Relaxed surfaces of PdMg7PbSn15O40 (Pm)

Miller indices refer to the conventional cell with roughly a = 10.4 Å, b = 7.9 Å, c = 10.3 Å, beta = 90.1°. A slab's termination, or an adsorbate's site, needn't be the most stable one. Unless it was free, the lattice is the bulk crystal's, which may come from another functional.

A (010) slab (14 Mg, 80 O, 2 Pb, 2 Pd and 30 Sn atoms), relaxed in r2SCAN with the first 63 atoms held:
128
Lattice="10.2582 0 0 0.0193 10.3823 0 0 0 28.4005" pbc="T T F"
O 3.97 5.762 11.227
Mg 2.568 7.138 11.24
O 9.631 2.018 11.318
O 5.809 2.071 11.279
Mg 7.705 3.282 11.305
Sn 0.704 3.802 11.267
Sn 4.428 3.814 11.269
O 1.17 5.755 11.259
Sn 5.826 6.599 11.277
Sn 9.581 6.6 11.278
O 7.706 7.525 11.31
O 0.654 8.376 11.275
O 4.483 8.368 11.267
O 6.302 4.667 11.401
O 9.097 4.667 11.389
O 3.942 0.425 13.267
O 1.153 0.468 13.267
Pb 5.881 1.346 13.267
Sn 9.597 1.411 13.267
Pd 2.57 1.804 13.267
O 7.779 2.403 13.267
O 0.862 3.127 13.267
O 4.209 3.155 13.267
O 5.744 7.156 13.267
O 9.618 7.213 13.267
O 2.558 8.001 13.267
Mg 7.75 8.391 13.267
Sn 0.677 8.911 13.267
Sn 4.447 8.861 13.267
O 6.307 9.701 13.267
O 9.102 9.855 13.267
O 6.302 4.667 15.133
O 9.097 4.667 15.145
O 9.631 2.018 15.217
Mg 7.705 3.282 15.229
O 7.706 7.525 15.224
O 5.809 2.071 15.255
Sn 0.704 3.802 15.267
Sn 4.428 3.814 15.265
O 1.17 5.755 15.275
O 3.97 5.762 15.307
Sn 5.826 6.599 15.258
Sn 9.581 6.6 15.256
Mg 2.568 7.138 15.294
O 0.654 8.376 15.26
O 4.483 8.368 15.267
O 2.565 3.082 15.605
O 1.165 0.565 17.229
O 3.976 0.571 17.229
Sn 5.838 1.45 17.229
Sn 9.568 1.446 17.229
Mg 2.571 1.929 17.229
O 7.713 2.364 17.229
O 0.401 3.248 17.229
O 4.72 3.25 17.229
O 5.847 7.233 17.229
O 9.573 7.226 17.229
O 2.571 8.099 17.229
Mg 7.708 8.456 17.229
Sn 0.683 9.01 17.229
Sn 4.472 9.01 17.229
O 6.331 9.878 17.229
O 9.09 9.879 17.229
O 9.089 4.756 7.067
O 6.339 4.757 7.159
O 3.977 5.69 7.163
O 5.824 2.198 7.263
O 9.581 2.192 7.271
O 1.19 5.683 7.26
O 7.71 7.475 7.287
O 0.674 8.221 7.34
O 2.575 2.999 7.389
Mg 7.714 3.305 7.408
Sn 0.645 3.761 7.39
Sn 4.507 3.771 7.391
Sn 5.821 6.674 7.403
Sn 9.6 6.666 7.402
O 4.48 8.225 7.351
Mg 2.582 7.112 7.495
O 1.167 0.57 9.23
O 3.975 0.578 9.234
Sn 5.83 1.465 9.223
Sn 9.575 1.459 9.239
Mg 2.572 1.946 9.239
O 7.708 2.391 9.313
O 0.489 3.263 9.32
O 4.635 3.264 9.318
O 5.892 7.207 9.343
O 9.522 7.2 9.343
O 2.576 8.09 9.328
Mg 7.711 8.47 9.332
Sn 0.681 9.004 9.255
Sn 4.48 9.008 9.262
O 6.331 9.89 9.287
O 9.095 9.887 9.281
O 2.566 3.069 10.919
O 2.566 3.061 18.858
O 5.862 2.04 19.22
O 9.547 1.999 19.201
Mg 7.702 3.278 19.214
Sn 0.72 3.794 19.222
Sn 4.423 3.781 19.221
O 1.177 5.763 19.227
O 3.966 5.756 19.19
Mg 2.574 7.154 19.156
O 7.703 7.52 19.19
O 0.713 8.418 19.167
O 4.432 8.429 19.171
O 9.108 4.663 19.349
Sn 5.81 6.605 19.26
Sn 9.589 6.609 19.26
O 6.289 4.66 19.4
Mg 7.72 8.466 20.999
Sn 9.632 1.475 21.124
O 0.857 2.933 21.13
Sn 0.653 8.919 21.113
Sn 4.48 8.913 21.128
O 9.096 9.934 21.1
O 4.153 2.978 21.167
O 5.784 7.347 21.195
O 9.594 7.375 21.203
O 2.563 8.186 21.17
O 6.31 9.85 21.238
Pb 5.842 1.528 21.299
O 7.836 2.38 21.344
Pd 2.566 1.711 21.426
O 1.077 0.427 21.764
O 3.955 0.392 21.83

A (010) slab (14 Mg, 80 O, 2 Pb, 2 Pd and 30 Sn atoms), relaxed in r2SCAN with the first 48 atoms held:
128
Lattice="10.2582 0 0 0.0193 10.3823 0 0 0 28.643" pbc="T T F"
O 6.302 4.667 13.038
O 9.097 4.667 13.05
O 9.631 2.018 13.121
Mg 7.705 3.282 13.134
O 7.706 7.525 13.129
O 5.809 2.071 13.16
Sn 0.704 3.802 13.172
Sn 4.428 3.814 13.169
O 1.17 5.755 13.179
O 3.97 5.762 13.212
Sn 5.826 6.599 13.162
Sn 9.581 6.6 13.161
Mg 2.568 7.138 13.198
O 0.654 8.376 13.164
O 4.483 8.368 13.171
O 2.565 3.082 13.51
O 1.165 0.565 15.133
O 3.976 0.571 15.133
Sn 5.838 1.45 15.133
Sn 9.568 1.446 15.133
Mg 2.571 1.929 15.133
O 7.713 2.364 15.133
O 0.401 3.248 15.133
O 4.72 3.25 15.133
O 5.847 7.233 15.133
O 9.573 7.226 15.133
O 2.571 8.099 15.133
Mg 7.708 8.456 15.133
Sn 0.683 9.01 15.133
Sn 4.472 9.01 15.133
O 6.331 9.878 15.133
O 9.09 9.879 15.133
O 2.565 3.082 16.757
O 9.631 2.018 17.146
O 5.809 2.071 17.107
Mg 7.705 3.282 17.133
Sn 0.704 3.802 17.095
Sn 4.428 3.814 17.098
O 1.17 5.755 17.087
O 3.97 5.762 17.055
Sn 5.826 6.599 17.105
Sn 9.581 6.6 17.106
Mg 2.568 7.138 17.069
O 7.706 7.525 17.138
O 0.654 8.376 17.103
O 4.483 8.368 17.096
O 6.302 4.667 17.229
O 9.097 4.667 17.217
O 3.978 0.503 6.91
O 1.189 0.5 7.051
O 0.569 3.05 7.104
O 4.559 3.054 7.1
O 9.104 9.933 7.073
Mg 2.582 1.949 7.178
O 7.711 2.267 7.208
O 5.812 7.425 7.213
O 9.606 7.411 7.225
O 2.58 8.173 7.181
O 6.336 9.947 7.241
Sn 5.817 1.491 7.25
Sn 9.596 1.471 7.28
Sn 0.691 8.966 7.303
Sn 4.475 8.98 7.31
Mg 7.717 8.511 7.395
O 2.571 3.053 8.832
Sn 0.705 3.789 9.058
Sn 4.433 3.802 9.065
O 1.179 5.748 9.122
O 3.963 5.757 9.076
Sn 5.804 6.616 9.113
Sn 9.602 6.608 9.121
O 9.619 2.001 9.235
O 5.804 2.071 9.192
Mg 7.701 3.291 9.184
O 6.297 4.675 9.168
O 9.107 4.662 9.155
Mg 2.569 7.141 9.172
O 7.707 7.518 9.225
O 0.751 8.415 9.241
O 4.374 8.405 9.235
O 0.843 3.145 11.14
O 4.225 3.176 11.143
O 5.736 7.147 11.146
O 9.625 7.204 11.149
O 6.306 9.704 11.148
O 3.94 0.439 11.196
O 1.158 0.483 11.189
Pb 5.877 1.356 11.18
Sn 9.603 1.423 11.184
Pd 2.573 1.83 11.16
O 7.779 2.417 11.165
O 2.558 7.991 11.234
Mg 7.751 8.379 11.171
Sn 0.687 8.92 11.203
Sn 4.44 8.869 11.203
O 9.106 9.86 11.16
O 5.804 7.149 19.049
O 9.546 7.203 19.049
O 2.568 8.017 19.046
Sn 9.61 1.428 19.141
Pd 2.567 1.801 19.107
O 7.785 2.447 19.113
O 0.927 3.124 19.052
O 4.146 3.203 19.088
Mg 7.743 8.404 19.087
Sn 0.669 8.894 19.148
Sn 4.471 8.877 19.126
O 6.317 9.744 19.124
O 3.948 0.443 19.168
O 1.158 0.458 19.154
Pb 5.87 1.402 19.197
O 9.108 9.866 19.155
O 1.208 5.65 20.756
Mg 2.59 7.073 20.89
O 9.654 2.225 21.032
Mg 7.776 3.365 20.989
Sn 0.793 3.72 21.035
Sn 5.812 6.642 20.998
Sn 9.635 6.6 20.978
O 7.725 7.395 21.048
Sn 4.408 3.757 21.055
O 6.322 4.722 21.101
O 0.68 8.172 21.097
O 4.478 8.203 21.063
O 5.78 2.242 21.169
O 3.986 5.699 21.307
O 9.21 4.719 21.518
O 2.588 3.168 21.722

A (120) slab (21 Mg, 120 O, 3 Pb, 3 Pd and 45 Sn atoms), relaxed in r2SCAN with the first 64 atoms held:
192
Lattice="10.2582 0 0 0.0386 22.2249 0 0 0 24.1418" pbc="T T F"
O 5.847 5.345 10.949
O 9.573 5.339 10.947
O 9.651 10.891 10.911
O 5.763 16.386 10.922
O 9.637 16.439 10.942
O 2.565 0.889 10.987
O 5.829 10.926 10.966
O 5.848 22.043 10.952
O 9.67 21.981 10.97
O 2.577 17.176 11.223
O 2.571 6.154 11.258
Mg 7.705 0.941 11.409
Mg 7.708 6.488 11.385
Mg 7.724 12.067 11.374
Mg 7.769 17.54 11.362
Sn 0.696 18.025 11.547
Sn 4.467 17.979 11.53
Sn 0.704 1.441 11.559
Sn 4.428 1.45 11.565
Sn 0.683 7.006 11.583
Sn 4.472 7.005 11.583
Sn 0.723 12.539 11.595
Sn 4.447 12.551 11.596
O 2.585 11.747 11.654
O 6.321 13.395 11.778
O 9.117 13.391 11.789
O 6.326 18.764 11.829
O 6.331 7.817 11.892
O 9.09 7.818 11.892
O 9.122 18.908 11.884
O 6.302 2.201 11.992
O 9.097 2.205 11.981
O 1.17 3.268 12.248
O 3.97 3.286 12.22
O 1.192 19.837 12.239
O 3.981 19.797 12.223
O 1.184 8.816 12.273
O 3.995 8.821 12.276
O 1.189 14.361 12.298
O 3.99 14.356 12.331
Sn 5.826 4.05 12.565
Sn 9.581 4.051 12.566
Sn 5.857 9.642 12.589
Sn 9.587 9.638 12.587
Sn 5.845 15.156 12.583
Sn 9.6 15.157 12.582
Pb 5.919 20.658 12.552
Sn 9.635 20.718 12.575
Mg 2.568 4.566 12.723
Pd 2.609 21.085 12.715
Mg 2.59 10.09 12.759
Mg 2.587 15.646 12.809
O 7.706 4.903 12.926
O 7.732 10.497 12.915
O 7.725 16.033 12.882
O 7.817 21.645 12.929
O 0.862 0.097 13.187
O 4.209 0.123 13.197
O 0.654 5.711 13.197
O 4.483 5.707 13.187
O 0.42 11.322 13.23
O 4.74 11.324 13.23
O 0.673 16.816 13.218
O 4.503 16.806 13.222
O 2.59 13.631 7.137
O 5.793 1.378 7.235
O 9.606 1.378 7.237
O 5.762 6.813 7.254
O 9.6 6.895 7.278
O 9.699 12.493 7.331
O 5.756 12.564 7.251
O 5.816 18.077 7.307
O 9.66 18.074 7.303
O 2.547 7.611 7.567
O 2.6 18.838 7.596
O 2.566 2.118 7.655
Mg 7.704 2.359 7.759
Mg 7.729 7.859 7.776
Mg 7.742 13.54 7.821
Mg 7.735 19.039 7.845
Sn 0.637 2.824 7.943
Sn 4.498 2.822 7.95
Sn 0.646 8.309 7.938
Sn 4.465 8.253 7.883
O 6.291 9.215 7.914
Sn 0.772 13.957 7.926
Sn 4.409 13.975 7.938
O 9.063 3.788 8.038
O 9.157 14.906 7.997
Sn 0.7 19.532 7.982
Sn 4.508 19.528 7.983
O 6.334 3.768 8.073
O 9.086 9.311 8.132
O 6.312 14.873 8.121
O 9.109 20.453 8.138
O 6.363 20.445 8.161
O 3.957 10.117 8.448
O 1.157 10.183 8.428
O 1.162 4.666 8.541
O 3.985 15.834 8.542
O 1.203 21.401 8.503
O 4.015 21.399 8.497
O 3.971 4.655 8.561
O 1.2 15.787 8.642
Sn 5.831 0.04 8.819
Sn 9.573 0.035 8.828
Sn 9.576 5.535 8.844
Pb 5.867 11.083 8.768
Sn 9.623 11.123 8.83
Sn 5.828 16.675 8.814
Sn 9.63 16.673 8.805
Sn 5.822 5.525 8.851
Mg 2.573 0.463 9.01
Pd 2.582 11.384 8.988
Mg 2.567 5.94 9.117
Mg 2.589 17.118 9.065
O 7.707 0.871 9.239
O 7.701 6.395 9.225
O 7.791 12.02 9.231
O 7.734 17.475 9.235
O 0.51 1.64 9.549
O 4.608 1.628 9.546
O 0.955 12.642 9.525
O 4.162 12.669 9.526
O 0.748 18.267 9.549
O 4.434 18.256 9.54
O 0.704 7.113 9.554
O 4.441 7.115 9.55
O 5.818 3.873 14.577
O 9.566 3.892 14.588
O 9.568 9.426 14.618
O 5.91 14.995 14.599
O 9.55 14.99 14.596
O 9.655 20.555 14.587
O 5.878 9.475 14.656
O 2.581 10.506 14.679
O 5.856 20.587 14.651
O 2.57 4.657 14.907
O 2.593 15.769 14.927
Mg 7.72 5.03 15.045
Mg 7.717 10.612 15.118
Mg 7.725 16.14 15.076
Mg 7.74 21.711 15.096
Sn 0.667 5.429 15.315
Sn 4.475 5.434 15.309
Sn 4.441 11.042 15.29
Sn 0.735 11.053 15.295
Sn 0.698 16.583 15.332
Sn 4.493 16.585 15.335
O 2.611 21.331 15.328
Sn 0.746 22.102 15.388
Sn 4.474 22.11 15.393
O 6.29 0.799 15.545
O 6.296 6.312 15.519
O 9.114 6.38 15.546
O 9.11 0.776 15.585
O 6.34 17.463 15.602
O 9.115 17.461 15.599
O 9.127 11.868 15.715
O 6.305 11.841 15.807
O 3.975 12.865 15.979
O 1.184 1.704 16.066
O 3.965 1.689 16.13
O 1.202 12.843 16.062
O 1.215 18.356 16.099
O 3.993 18.359 16.114
Sn 5.797 2.631 16.168
Sn 9.604 2.625 16.165
Sn 9.657 8.205 16.199
Sn 5.821 13.748 16.196
Sn 9.619 13.752 16.201
Sn 5.845 19.3 16.225
Sn 9.629 19.302 16.192
O 1.144 7.127 16.324
Mg 2.59 14.232 16.321
Mg 2.577 3.098 16.359
O 3.956 7.075 16.418
Pb 5.865 8.196 16.386
O 7.704 3.334 16.528
Mg 2.602 19.727 16.489
O 7.744 20.015 16.535
Pd 2.598 8.439 16.587
O 7.723 14.456 16.574
O 7.856 8.981 16.713
O 4.506 4.086 16.845
O 0.837 9.621 16.788
O 0.632 4.083 16.85
O 4.197 9.672 16.852
O 0.651 15.225 16.858
O 4.537 15.22 16.86
O 0.569 20.747 16.949
O 4.646 20.752 16.966

A (110) slab (14 Mg, 80 O, 2 Pb, 2 Pd and 30 Sn atoms), relaxed in r2SCAN with the first 51 atoms held:
128
Lattice="10.2582 0 0 0.0193 13.0603 0 0 0 27.6969" pbc="T T F"
Sn 0.677 2.276 11.381
Sn 5.845 12.292 11.561
Sn 9.6 12.293 11.561
O 6.307 2.905 11.861
O 9.651 6.234 11.949
O 5.829 6.299 11.949
Mg 2.587 12.698 11.917
O 9.102 3.027 11.954
O 7.725 13.048 12.096
O 2.585 7.315 12.286
O 3.962 3.784 12.532
O 0.654 0.643 12.641
O 4.483 0.632 12.642
O 1.173 3.818 12.558
Mg 7.724 7.246 12.706
Sn 0.723 7.682 12.991
Sn 4.447 7.69 13
Pb 5.9 4.516 13.091
Sn 9.616 4.568 13.13
Pd 2.59 4.88 13.368
O 5.866 11.599 13.513
O 9.592 11.594 13.509
O 6.321 8.289 13.622
O 9.117 8.295 13.612
O 7.798 5.357 13.732
O 2.59 12.288 14.038
O 3.99 9.265 14.148
O 0.882 5.932 14.171
O 4.229 5.954 14.188
O 1.189 9.239 14.17
Mg 7.728 12.572 14.255
Sn 0.702 13.012 14.591
Sn 4.491 13.012 14.591
Sn 5.845 9.9 14.695
Sn 9.6 9.9 14.697
O 9.651 3.868 15.048
Mg 2.587 10.35 14.993
O 6.331 0.642 15.118
O 9.09 0.643 15.118
O 5.829 3.886 15.111
O 7.725 10.615 15.283
O 1.184 1.492 15.766
O 3.995 1.497 15.77
Mg 7.724 4.865 15.825
O 0.673 11.314 15.772
O 4.503 11.312 15.761
O 2.585 4.478 16.003
Sn 0.723 5.255 16.171
Sn 4.447 5.266 16.176
Sn 5.857 2.195 16.303
Sn 9.587 2.192 16.3
O 5.767 3.543 7.326
O 9.647 3.546 7.312
O 2.581 4.446 7.617
O 4.243 0.711 7.843
O 0.897 0.704 7.869
Mg 7.709 4.313 8.047
Sn 5.679 1.828 8.416
Sn 9.725 1.84 8.411
Sn 4.422 4.748 8.379
Sn 0.738 4.759 8.362
Mg 2.576 1.253 8.671
O 7.705 2.236 8.794
O 6.32 5.543 8.795
O 9.107 5.558 8.774
O 5.809 8.816 8.807
O 9.629 8.813 8.808
O 2.588 9.415 9.421
O 0.74 3.102 9.54
O 4.386 3.077 9.538
O 1.184 6.365 9.473
O 3.993 6.361 9.482
Mg 7.725 9.604 9.573
Sn 0.662 10.013 9.875
Sn 4.515 10.013 9.883
Sn 5.847 7.099 9.964
Sn 9.593 7.089 9.971
O 9.085 10.904 10.238
O 5.794 0.922 10.325
Mg 2.59 7.47 10.28
O 6.358 10.876 10.269
O 9.586 0.971 10.353
O 7.726 7.774 10.597
O 2.554 1.424 10.809
O 1.187 11.587 11.016
O 3.993 11.59 11.016
Mg 7.741 1.819 11.092
O 0.518 8.45 11.121
O 4.644 8.445 11.119
Sn 4.429 2.226 11.378
Mg 2.586 2.603 16.629
O 9.127 6.038 16.6
O 6.307 6.065 16.569
O 5.84 9.191 16.587
O 9.581 9.206 16.605
O 7.729 2.937 16.724
O 2.588 9.84 17.124
O 0.452 3.597 17.399
O 4.735 3.604 17.412
O 1.202 6.736 17.418
Mg 7.738 10.162 17.354
O 3.983 6.704 17.474
Sn 0.679 10.466 17.727
Sn 4.498 10.477 17.722
Sn 5.827 7.571 17.791
Sn 9.612 7.564 17.792
O 9.771 1.314 18.132
Mg 2.595 7.975 18.117
O 5.675 1.303 18.157
O 6.327 11.245 18.188
O 9.116 11.307 18.237
O 7.721 8.141 18.339
O 2.593 2.798 18.754
O 4.538 8.772 18.845
O 0.637 8.766 18.853
O 1.154 11.75 19.211
Sn 0.651 2.684 19.263
Sn 4.544 2.652 19.256
O 3.974 11.684 19.273
Sn 9.677 12.845 19.388
Pb 5.9 12.78 19.571
Pd 2.614 12.93 19.818
Mg 7.756 2.603 20.001
O 7.894 0.483 20.144
O 9.45 3.458 20.214
O 6.013 3.338 20.266
O 0.895 0.935 20.357
O 4.122 0.973 20.435
